Relaxed surfaces of Se8Pt8Ge5As3 (P1)

Miller indices refer to the conventional cell with roughly a = 6.1 Å, b = 6.1 Å, c = 12.3 Å, alpha = 90.0°, beta = 89.6°, gamma = 90.0°. A slab's termination, or an adsorbate's site, needn't be the most stable one. Unless it was free, the lattice is the bulk crystal's, which may come from another functional.

A (001) slab (3 As, 5 Ge, 8 Pt and 8 Se atoms), relaxed in r2SCAN with the first 16 atoms held:
24
Lattice="6.0682 0 0 0.0107 6.0825 0 0 0 24.8228" pbc="T T F"
Se 0.937 2.214 5.841
Se 3.987 0.662 5.886
Pt 3.223 2.968 6.711
Pt 0.207 6.006 6.717
Ge 5.548 3.669 7.215
As 2.496 5.306 7.209
As 5.381 0.647 8.892
Ge 2.339 2.284 8.886
Pt 3.066 0.004 9.561
Pt 0.037 2.925 9.567
Se 3.749 3.699 10.336
Se 0.723 5.301 10.362
Se 3.72 0.678 11.982
Se 0.711 2.289 12.004
Pt 3.056 3.066 12.764
Pt 0.016 5.99 12.763
Ge 5.33 3.73 13.395
Ge 2.3 5.3 13.393
As 5.459 0.651 15.074
Ge 2.44 2.291 15.062
Pt 0.111 2.974 15.591
Pt 3.161 6.014 15.582
Se 0.904 5.261 16.388
Se 3.902 3.693 16.493

A (001) slab with H added as an adsorbate (3 As, 5 Ge, 1 H, 8 Pt and 8 Se atoms), relaxed in r2SCAN with the first 16 atoms held:
25
Lattice="6.0682 0 0 0.0107 6.0825 0 0 0 24.8228" pbc="T T F"
Se 3.917 3.697 5.81
Se 0.919 5.269 5.911
Pt 0.131 2.974 6.707
Pt 3.183 6.027 6.711
As 5.477 0.652 7.239
Ge 2.458 2.302 7.252
Ge 5.35 3.716 8.889
Ge 2.32 5.328 8.879
Pt 3.056 3.066 9.559
Pt 0.016 5.99 9.56
Se 3.72 0.678 10.341
Se 0.711 2.289 10.318
Se 3.749 3.699 11.986
Se 0.723 5.301 11.96
Pt 3.066 0.004 12.762
Pt 0.037 2.925 12.756
As 5.395 0.664 13.411
Ge 2.315 2.263 13.395
Ge 5.475 3.627 15.108
As 2.448 5.283 15.078
Pt 3.144 2.947 15.598
Pt 0.123 5.952 15.651
Se 3.882 0.641 16.456
Se 0.864 2.22 16.48
H 0.471 5.387 17.089

A (001) slab with H added as an adsorbate (3 As, 5 Ge, 1 H, 8 Pt and 8 Se atoms), relaxed in r2SCAN with the first 16 atoms held:
25
Lattice="6.0682 0 0 0.0107 6.0825 0 0 0 24.8228" pbc="T T F"
Se 0.937 2.214 5.841
Se 3.987 0.662 5.886
Pt 3.223 2.968 6.711
Pt 0.207 6.006 6.717
Ge 5.548 3.669 7.215
As 2.496 5.306 7.209
As 5.381 0.647 8.892
Ge 2.339 2.284 8.886
Pt 3.066 0.004 9.561
Pt 0.037 2.925 9.567
Se 3.749 3.699 10.336
Se 0.723 5.301 10.362
Se 3.72 0.678 11.982
Se 0.711 2.289 12.004
Pt 3.056 3.066 12.764
Pt 0.016 5.99 12.763
Ge 2.296 5.29 13.377
Ge 5.359 3.694 13.47
As 5.475 0.596 15.076
Ge 2.464 2.261 15.069
Pt 3.165 5.949 15.57
Pt 0.138 2.878 15.686
Se 0.91 5.193 16.378
Se 3.878 3.621 16.561
H 0.618 2.328 17.123

A (001) slab with S added as an adsorbate (3 As, 5 Ge, 8 Pt, 1 S and 8 Se atoms), relaxed in r2SCAN with the first 16 atoms held:
25
Lattice="6.0682 0 0 0.0107 6.0825 0 0 0 24.8228" pbc="T T F"
Se 3.917 3.697 5.81
Se 0.919 5.269 5.911
Pt 0.131 2.974 6.707
Pt 3.183 6.027 6.711
As 5.477 0.652 7.239
Ge 2.458 2.302 7.252
Ge 5.35 3.716 8.889
Ge 2.32 5.328 8.879
Pt 3.056 3.066 9.559
Pt 0.016 5.99 9.56
Se 3.72 0.678 10.341
Se 0.711 2.289 10.318
Se 3.749 3.699 11.986
Se 0.723 5.301 11.96
Pt 3.066 0.004 12.762
Pt 0.037 2.925 12.756
As 5.381 0.663 13.421
Ge 2.324 2.278 13.431
Ge 5.359 3.581 15.025
As 2.362 5.391 15.056
Pt 6.037 5.928 15.607
Pt 3.053 3.071 15.651
Se 3.758 0.773 16.464
Se 0.826 2.797 16.862
S 0.353 4.851 17.669

A (001) slab with S added as an adsorbate (3 As, 5 Ge, 8 Pt, 1 S and 8 Se atoms), relaxed in r2SCAN with the first 16 atoms held:
25
Lattice="6.0682 0 0 0.0107 6.0825 0 0 0 24.8228" pbc="T T F"
Se 0.937 2.214 5.841
Se 3.987 0.662 5.886
Pt 3.223 2.968 6.711
Pt 0.207 6.006 6.717
Ge 5.548 3.669 7.215
As 2.496 5.306 7.209
As 5.381 0.647 8.892
Ge 2.339 2.284 8.886
Pt 3.066 0.004 9.561
Pt 0.037 2.925 9.567
Se 3.749 3.699 10.336
Se 0.723 5.301 10.362
Se 3.72 0.678 11.982
Se 0.711 2.289 12.004
Pt 3.056 3.066 12.764
Pt 0.016 5.99 12.763
Ge 5.335 3.733 13.412
Ge 2.323 5.328 13.464
As 5.36 0.612 15.042
Ge 2.315 2.425 15.008
Pt 2.978 0.092 15.646
Pt 0.006 2.937 15.638
Se 0.718 5.252 16.466
Se 3.843 3.272 16.807
S 3.392 1.261 17.712

A (001) slab with S added as an adsorbate (3 As, 5 Ge, 8 Pt, 1 S and 8 Se atoms), relaxed in r2SCAN with the first 16 atoms held:
25
Lattice="6.0682 0 0 0.0107 6.0825 0 0 0 24.8228" pbc="T T F"
Se 0.937 2.214 5.841
Se 3.987 0.662 5.886
Pt 3.223 2.968 6.711
Pt 0.207 6.006 6.717
Ge 5.548 3.669 7.215
As 2.496 5.306 7.209
As 5.381 0.647 8.892
Ge 2.339 2.284 8.886
Pt 3.066 0.004 9.561
Pt 0.037 2.925 9.567
Se 3.749 3.699 10.336
Se 0.723 5.301 10.362
Se 3.72 0.678 11.982
Se 0.711 2.289 12.004
Pt 3.056 3.066 12.764
Pt 0.016 5.99 12.763
Ge 2.305 5.293 13.399
Ge 5.341 3.713 13.456
As 5.467 0.602 15.054
Ge 2.507 2.24 15.135
Pt 0.125 2.935 15.624
Pt 3.162 5.958 15.583
Se 0.866 5.227 16.401
Se 3.924 3.683 16.553
S 1.511 2.091 17.394

A (001) slab (3 As, 5 Ge, 8 Pt and 8 Se atoms), relaxed in r2SCAN with the first 16 atoms held:
24
Lattice="6.0682 0 0 0.0107 6.0825 0 0 0 24.8228" pbc="T T F"
Se 3.917 3.697 5.81
Se 0.919 5.269 5.911
Pt 0.131 2.974 6.707
Pt 3.183 6.027 6.711
As 5.477 0.652 7.239
Ge 2.458 2.302 7.252
Ge 5.35 3.716 8.889
Ge 2.32 5.328 8.879
Pt 3.056 3.066 9.559
Pt 0.016 5.99 9.56
Se 3.72 0.678 10.341
Se 0.711 2.289 10.318
Se 3.749 3.699 11.986
Se 0.723 5.301 11.96
Pt 3.066 0.004 12.762
Pt 0.037 2.925 12.756
As 5.382 0.665 13.424
Ge 2.319 2.262 13.398
Ge 5.533 3.667 15.105
As 2.484 5.294 15.106
Pt 3.206 2.955 15.591
Pt 0.193 6.001 15.599
Se 3.972 0.653 16.426
Se 0.926 2.207 16.471

A (001) slab (3 As, 5 Ge, 8 Pt and 8 Se atoms), relaxed in HSE06+D4 with the first 16 atoms held:
24
Lattice="6.0682 0 0 0.0107 6.0825 0 0 0 24.8228" pbc="T T F"
Se 3.917 3.697 5.81
Se 0.919 5.269 5.911
Pt 0.131 2.974 6.707
Pt 3.183 6.027 6.711
As 5.477 0.652 7.239
Ge 2.458 2.302 7.252
Ge 5.35 3.716 8.889
Ge 2.32 5.328 8.879
Pt 3.056 3.066 9.559
Pt 0.016 5.99 9.56
Se 3.72 0.678 10.341
Se 0.711 2.289 10.318
Se 3.749 3.699 11.986
Se 0.723 5.301 11.96
Pt 3.066 0.004 12.762
Pt 0.037 2.925 12.756
As 5.385 0.667 13.402
Ge 2.309 2.253 13.371
Ge 5.577 3.674 15.074
As 2.529 5.286 15.065
Pt 3.257 2.946 15.533
Pt 0.252 5.989 15.551
Se 4.03 0.654 16.339
Se 0.995 2.174 16.358

A (001) slab with H added as an adsorbate (3 As, 5 Ge, 1 H, 8 Pt and 8 Se atoms), relaxed in HSE06+D4 with the first 16 atoms held:
25
Lattice="6.0682 0 0 0.0107 6.0825 0 0 0 24.8228" pbc="T T F"
Se 3.917 3.697 5.81
Se 0.919 5.269 5.911
Pt 0.131 2.974 6.707
Pt 3.183 6.027 6.711
As 5.477 0.652 7.239
Ge 2.458 2.302 7.252
Ge 5.35 3.716 8.889
Ge 2.32 5.328 8.879
Pt 3.056 3.066 9.559
Pt 0.016 5.99 9.56
Se 3.72 0.678 10.341
Se 0.711 2.289 10.318
Se 3.749 3.699 11.986
Se 0.723 5.301 11.96
Pt 3.066 0.004 12.762
Pt 0.037 2.925 12.756
As 5.396 0.664 13.38
Ge 2.308 2.259 13.37
As 2.467 5.278 15.039
Ge 5.492 3.632 15.076
Pt 3.168 2.946 15.554
Pt 0.147 5.954 15.595
Se 3.911 0.651 16.372
Se 0.899 2.199 16.392
H 0.497 5.378 17.026

A (001) slab with S added as an adsorbate (3 As, 5 Ge, 8 Pt, 1 S and 8 Se atoms), relaxed in HSE06+D4 with the first 16 atoms held:
25
Lattice="6.0682 0 0 0.0107 6.0825 0 0 0 24.8228" pbc="T T F"
Se 3.917 3.697 5.81
Se 0.919 5.269 5.911
Pt 0.131 2.974 6.707
Pt 3.183 6.027 6.711
As 5.477 0.652 7.239
Ge 2.458 2.302 7.252
Ge 5.35 3.716 8.889
Ge 2.32 5.328 8.879
Pt 3.056 3.066 9.559
Pt 0.016 5.99 9.56
Se 3.72 0.678 10.341
Se 0.711 2.289 10.318
Se 3.749 3.699 11.986
Se 0.723 5.301 11.96
Pt 3.066 0.004 12.762
Pt 0.037 2.925 12.756
As 5.38 0.667 13.386
Ge 2.321 2.275 13.411
Ge 5.363 3.575 15.008
As 2.364 5.395 15.024
Pt 3.052 3.075 15.614
Pt 6.044 5.944 15.553
Se 3.769 0.781 16.387
Se 0.835 2.839 16.817
S 0.369 4.883 17.603
